Relaxed structures: Mn3Ni2

Films of Mn3Ni2 were cut with (001), (110) or (101) faces. Each has the bulk's composition, and bare surfaces. Indices refer to the conventional cell of the ordered crystal (P4/mmm). On the cubic axes of the simpler crystal in which Mn and Ni aren't told apart, (001) is of the type {100}, (110) is of the type {110} and (101) is of the type {510}. The in-plane lattice was held at the bulk's, and all atoms relaxed.

The (001) surface of Mn3Ni2 (P4/mmm), 7.6 Å film, spin-polarized, relaxed in r2SCAN:
5
Lattice="2.8947 0 0 0 2.8947 0 0 0 18.9799" pbc="T T F"
Ni 1.447 1.447 6.446
Mn 0 0 7.726
Mn 1.447 1.447 9.49
Mn 0 0 11.254
Ni 1.447 1.447 12.534

The (001) surface of Mn3Ni2 (P4/mmm), 7.6 Å film, spin-polarized, relaxed in PBEsol (doubtful):
5
Lattice="2.7428 0 0 0 2.7428 0 0 0 18.9799" pbc="T T F"
Ni 1.371 1.371 6.557
Mn 0 0 7.98
Mn 1.371 1.371 9.49
Mn 0 0 11
Ni 1.371 1.371 12.423

The (110) surface of Mn3Ni2 (P4/mmm), 7.8 Å film, spin-polarized, relaxed in r2SCAN:
40
Lattice="15.3841 0 0 0 4.0938 0 0 0 18.8387" pbc="T T F"
Mn 7.692 0 6.272
Mn 0 2.047 6.263
Mn 2.923 2.047 6.264
Mn 5.731 2.047 6.316
Mn 9.653 2.047 6.316
Mn 12.461 2.047 6.264
Ni 1.453 0 6.482
Ni 4.36 0 6.505
Ni 11.024 0 6.505
Ni 13.931 0 6.482
Mn 7.692 2.047 8.325
Mn 0 0 8.406
Mn 2.906 0 8.407
Mn 5.855 0 8.392
Mn 9.529 0 8.392
Mn 12.478 0 8.407
Ni 1.455 2.047 8.365
Ni 4.369 2.047 8.397
Ni 11.016 2.047 8.397
Ni 13.929 2.047 8.365
Ni 4.369 0 10.442
Ni 11.016 0 10.442
Mn 0 2.047 10.432
Mn 2.906 2.047 10.432
Mn 5.855 2.047 10.446
Mn 9.529 2.047 10.446
Mn 12.478 2.047 10.432
Ni 1.455 0 10.474
Mn 7.692 0 10.514
Ni 13.929 0 10.474
Ni 4.36 2.047 12.334
Ni 11.024 2.047 12.334
Ni 1.453 2.047 12.357
Ni 13.931 2.047 12.357
Mn 5.731 0 12.523
Mn 9.653 0 12.523
Mn 0 0 12.575
Mn 2.923 0 12.575
Mn 12.461 0 12.575
Mn 7.692 2.047 12.567

The (110) surface of Mn3Ni2 (P4/mmm), 7.8 Å film, spin-polarized, relaxed in PBEsol (doubtful):
40
Lattice="15.3898 0 0 0 3.8789 0 0 0 18.8387" pbc="T T F"
Mn 0 1.939 6.428
Mn 3.12 1.939 6.392
Mn 6.207 1.939 6.391
Mn 9.183 1.939 6.391
Mn 12.27 1.939 6.392
Ni 4.68 0 6.638
Ni 10.71 0 6.638
Ni 1.562 0 6.652
Mn 7.695 0 6.746
Ni 13.827 0 6.652
Mn 3.114 0 8.44
Mn 12.276 0 8.44
Ni 1.57 1.939 8.435
Ni 4.662 1.939 8.421
Ni 10.727 1.939 8.421
Ni 13.82 1.939 8.435
Mn 0 0 8.452
Mn 6.16 0 8.452
Mn 9.23 0 8.452
Mn 7.695 1.939 8.546
Mn 7.695 0 10.293
Ni 1.57 0 10.403
Ni 4.662 0 10.418
Ni 10.727 0 10.418
Ni 13.82 0 10.403
Mn 0 1.939 10.387
Mn 3.114 1.939 10.398
Mn 6.16 1.939 10.386
Mn 9.23 1.939 10.386
Mn 12.276 1.939 10.398
Mn 7.695 1.939 12.093
Ni 1.562 1.939 12.187
Ni 4.68 1.939 12.201
Ni 10.71 1.939 12.201
Ni 13.827 1.939 12.187
Mn 0 0 12.411
Mn 3.12 0 12.447
Mn 6.207 0 12.448
Mn 9.183 0 12.448
Mn 12.27 0 12.447

The (101) surface of Mn3Ni2 (P4/mmm), 10.8 Å film, spin-polarized, relaxed in r2SCAN:
40
Lattice="15.6539 0 0 0 2.8947 0 0 0 23.3171" pbc="T T F"
Mn 9.551 0 6.334
Ni 1.455 1.447 6.42
Mn 12.413 0 6.818
Ni 4.295 1.447 6.98
Mn 7.205 1.447 7.144
Mn 15.295 0 7.28
Mn 2.551 0 7.972
Ni 10.695 1.447 7.969
Ni 13.559 1.447 8.505
Mn 5.358 0 8.591
Mn 8.823 0 9.03
Ni 0.777 1.447 9.077
Mn 11.834 0 9.679
Ni 3.637 1.447 9.719
Mn 14.714 0 10.211
Mn 6.839 1.447 10.278
Mn 1.927 0 10.823
Ni 10.089 1.447 10.757
Mn 4.83 0 11.388
Ni 13.007 1.447 11.378
Mn 8.368 0 11.929
Ni 0.191 1.447 11.939
Mn 11.271 0 12.494
Ni 3.109 1.447 12.56
Mn 6.359 1.447 13.039
Mn 14.138 0 13.106
Mn 1.364 0 13.638
Ni 9.561 1.447 13.598
Ni 12.421 1.447 14.24
Mn 4.375 0 14.287
Mn 7.84 0 14.727
Ni 15.293 1.447 14.812
Mn 10.647 0 15.345
Ni 2.503 1.447 15.348
Mn 13.557 0 16.037
Mn 5.993 1.447 16.173
Ni 8.903 1.447 16.337
Mn 0.785 0 16.499
Ni 11.743 1.447 16.897
Mn 3.647 0 16.983

The (101) surface of Mn3Ni2 (P4/mmm), 10.8 Å film, spin-polarized, relaxed in PBEsol (doubtful):
40
Lattice="15.6322 0 0 0 2.7428 0 0 0 23.3171" pbc="T T F"
Mn 9.061 0 6.571
Ni 1.39 1.371 6.649
Mn 12.051 0 7.01
Ni 4.337 1.371 7.161
Mn 15.133 0 7.379
Mn 7.369 1.371 7.774
Mn 2.629 0 8.138
Ni 10.325 1.371 8.172
Mn 5.596 0 8.636
Ni 13.393 1.371 8.572
Ni 0.718 1.371 9.117
Mn 8.554 0 9.335
Mn 11.683 0 9.767
Ni 3.886 1.371 9.822
Mn 14.636 0 10.236
Mn 6.693 1.371 10.361
Mn 2 0 10.765
Ni 9.981 1.371 10.885
Ni 12.931 1.371 11.425
Mn 5.075 0 11.471
Mn 8.105 0 11.847
Ni 0.249 1.371 11.892
Ni 3.199 1.371 12.432
Mn 11.179 0 12.552
Mn 6.487 1.371 12.956
Mn 14.177 0 13.081
Ni 9.294 1.371 13.496
Mn 1.496 0 13.55
Mn 4.625 0 13.982
Ni 12.462 1.371 14.2
Mn 7.583 0 14.681
Ni 15.419 1.371 14.745
Ni 2.855 1.371 15.145
Mn 10.551 0 15.18
Mn 5.811 1.371 15.543
Mn 13.679 0 15.938
Ni 8.843 1.371 16.156
Mn 1.129 0 16.307
Mn 4.119 0 16.746
Ni 11.79 1.371 16.668
